Relaxed structures: Fm-3m ZrN(100) on R-3c IrF3(01-12)

5 cells of ZrN(100) on 2 of IrF3(01-12), with [031] along [20-2-1]; the film is strained by +4.3% and −4.5% in the plane and +0.2% along its normal. The learned potential PET-MAD placed the film on the substrate, for up to three pairs of terminations. DFT then relaxed up to 6 Å on each side of the interface, with the rest of the substrate held and the rest of the film rigid, and the same atoms of each slab alone.

The strained slab of Fm-3m ZrN(100) alone (30 N and 30 Zr atoms), relaxed in r2SCAN+rVV10:
60
Lattice="4.8882 5.3411 0 -4.8882 5.3411 0 0 0 25.6" pbc="T T F"
N 2.063 2.464 7.032
N -0.87 3.532 7.032
N -3.803 4.6 7.032
N 3.041 5.668 7.032
N 0.108 6.737 7.032
Zr 0.108 1.396 7.177
Zr 1.086 4.6 7.177
Zr -1.847 5.668 7.177
Zr 2.063 7.805 7.177
Zr -0.87 8.873 7.177
N 0.108 1.396 9.323
N 1.085 4.6 9.323
N -1.848 5.669 9.323
N 2.063 7.805 9.323
N -0.87 8.873 9.323
Zr 2.063 2.464 9.397
Zr -0.87 3.532 9.397
Zr -3.803 4.6 9.397
Zr 3.041 5.669 9.397
Zr 0.108 6.737 9.397
Zr 0.108 1.396 11.652
N 2.063 2.464 11.652
N -0.87 3.532 11.652
N -3.803 4.6 11.652
Zr 1.085 4.601 11.652
Zr -1.848 5.669 11.652
N 3.041 5.669 11.652
N 0.108 6.737 11.652
Zr 2.063 7.805 11.652
Zr -0.87 8.873 11.652
N 0.108 1.396 13.948
Zr 2.063 2.464 13.948
Zr -0.87 3.532 13.948
Zr -3.803 4.6 13.948
N 1.085 4.601 13.948
N -1.848 5.669 13.948
Zr 3.041 5.669 13.948
Zr 0.108 6.737 13.948
N 2.063 7.805 13.948
N -0.87 8.873 13.948
Zr 0.106 1.395 16.224
Zr 1.083 4.6 16.224
Zr -1.849 5.668 16.224
Zr 2.061 7.804 16.224
Zr -0.872 8.873 16.224
N 2.064 2.462 16.257
N -0.869 3.531 16.257
N -3.802 4.599 16.257
N 3.041 5.667 16.257
N 0.108 6.735 16.257
Zr 2.063 2.464 18.413
Zr -0.87 3.532 18.413
Zr -3.802 4.6 18.413
Zr 3.041 5.669 18.413
Zr 0.108 6.737 18.413
N 0.109 1.395 18.606
N 1.087 4.6 18.606
N -1.846 5.668 18.606
N 2.065 7.804 18.606
N -0.868 8.873 18.606
